Relaxed structures: Y2Sc2Ge2N

One point defect at a time was put into Y2Sc2Ge2N: Y-on-Sc antisite; C interstitial. The perfect cell has 35 atoms. Its lattice was held, and the atoms relaxed.

Y2Sc2Ge2N (I4/mmm), relaxed in r2SCAN+SOC:
{"group": "I4/mmm", "cell": {"a": 4.297, "c": 15.134}, "sites": [["Ge", "4e", 0, 0, 0.3664], ["N", "2a", 0, 0, 0], ["Sc", "4c", 0, 0.5, 0], ["Y", "4e", 0, 0, 0.1675]]}

A neutral Y-on-Sc antisite in Y2Sc2Ge2N (I4/mmm), 35-atom cell, relaxed in r2SCAN:
{"group": "C2/m", "cell": {"a": 13.59, "b": 15.134, "c": 9.61, "beta": 135.0}, "sites": [["Ge", "4g", 0, 0.134, 0], ["Ge", "8j", 0.101, 0.3646, 0.399], ["Ge", "8j", 0.1987, 0.1337, 0.7971], ["N", "2b", 0, 0.5, 0], ["N", "4i", 0.1021, 0, 0.4026], ["N", "4i", 0.2094, 0.5, 0.8149], ["Sc", "2c", 0, 0, 0.5], ["Sc", "4i", 0.0965, 0, 0.8935], ["Sc", "4i", 0.1065, 0.5, 0.9109], ["Sc", "4i", 0.1947, 0, 0.2913], ["Sc", "4i", 0.1977, 0.5, 0.3027], ["Y", "2d", 0, 0.5, 0.5], ["Y", "4g", 0, 0.3322, 0], ["Y", "8j", 0.1005, 0.1678, 0.4005], ["Y", "8j", 0.2042, 0.3314, 0.8073]]}

A neutral Y-on-Sc antisite in Y2Sc2Ge2N (I4/mmm), 35-atom cell, relaxed in PBEsol:
{"group": "C2/m", "cell": {"a": 13.466, "b": 14.987, "c": 9.522, "beta": 135.0}, "sites": [["Ge", "4h", 0, 0.3662, 0.5], ["Ge", "8j", 0.101, 0.1353, 0.8987], ["Ge", "8j", 0.1988, 0.3665, 0.2972], ["N", "2c", 0, 0, 0.5], ["N", "4i", 0.1022, 0.5, 0.903], ["N", "4i", 0.2095, 0, 0.315], ["Sc", "2b", 0, 0.5, 0], ["Sc", "4i", 0.0961, 0.5, 0.3936], ["Sc", "4i", 0.1055, 0, 0.4091], ["Sc", "4i", 0.1959, 0.5, 0.7933], ["Sc", "4i", 0.198, 0, 0.8016], ["Y", "2a", 0, 0, 0], ["Y", "4h", 0, 0.1676, 0.5], ["Y", "8j", 0.1005, 0.3324, 0.9006], ["Y", "8j", 0.2039, 0.1684, 0.3065]]}

A neutral Y-on-Sc antisite in Y2Sc2Ge2N (I4/mmm), 35-atom cell, relaxed in r2SCAN+SOC:
{"group": "C2/m", "cell": {"a": 13.589, "b": 15.134, "c": 9.609, "beta": 135.0}, "sites": [["Ge", "4g", 0, 0.134, 0], ["Ge", "8j", 0.101, 0.3646, 0.3989], ["Ge", "8j", 0.1987, 0.1337, 0.7971], ["N", "2b", 0, 0.5, 0], ["N", "4i", 0.1021, 0, 0.4026], ["N", "4i", 0.2094, 0.5, 0.8149], ["Sc", "2c", 0, 0, 0.5], ["Sc", "4i", 0.0965, 0, 0.8935], ["Sc", "4i", 0.1064, 0.5, 0.9109], ["Sc", "4i", 0.1948, 0, 0.2913], ["Sc", "4i", 0.1977, 0.5, 0.3027], ["Y", "2d", 0, 0.5, 0.5], ["Y", "4g", 0, 0.3322, 0], ["Y", "8j", 0.1005, 0.1678, 0.4005], ["Y", "8j", 0.2042, 0.3314, 0.8072]]}

A neutral C interstitial in Y2Sc2Ge2N (I4/mmm), 35-atom cell, relaxed in r2SCAN:
{"group": "I4/m", "cell": {"a": 9.61, "c": 15.134}, "sites": [["C", "2a", 0, 0, 0], ["Ge", "4e", 0, 0, 0.142], ["Ge", "16i", 0.099, 0.2998, 0.3663], ["N", "2b", 0, 0, 0.5], ["N", "8h", 0.1013, 0.3026, 0], ["Sc", "4c", 0, 0.5, 0], ["Sc", "8h", 0.0987, 0.8019, 0], ["Sc", "8h", 0.1016, 0.8003, 0.5], ["Y", "4e", 0, 0, 0.3348], ["Y", "16i", 0.1008, 0.3016, 0.168]]}

A neutral C interstitial in Y2Sc2Ge2N (I4/mmm), 35-atom cell, relaxed in PBEsol:
{"group": "I4/m", "cell": {"a": 9.522, "c": 14.987}, "sites": [["C", "2b", 0, 0, 0.5], ["Ge", "4e", 0, 0, 0.3597], ["Ge", "16i", 0.0991, 0.2997, 0.1336], ["N", "2a", 0, 0, 0], ["N", "8h", 0.1013, 0.3025, 0.5], ["Sc", "4c", 0, 0.5, 0], ["Sc", "8h", 0.0993, 0.8008, 0.5], ["Sc", "8h", 0.1011, 0.8004, 0], ["Y", "4e", 0, 0, 0.1657], ["Y", "16i", 0.1011, 0.3024, 0.3321]]}

A neutral C interstitial in Y2Sc2Ge2N (I4/mmm), 35-atom cell, relaxed in r2SCAN+SOC:
{"group": "I4/m", "cell": {"a": 9.609, "c": 15.134}, "sites": [["C", "2a", 0, 0, 0], ["Ge", "4e", 0, 0, 0.1421], ["Ge", "16i", 0.099, 0.2998, 0.3663], ["N", "2b", 0, 0, 0.5], ["N", "8h", 0.1013, 0.3026, 0], ["Sc", "4c", 0, 0.5, 0], ["Sc", "8h", 0.0987, 0.8019, 0], ["Sc", "8h", 0.1016, 0.8003, 0.5], ["Y", "4e", 0, 0, 0.3348], ["Y", "16i", 0.1008, 0.3016, 0.168]]}
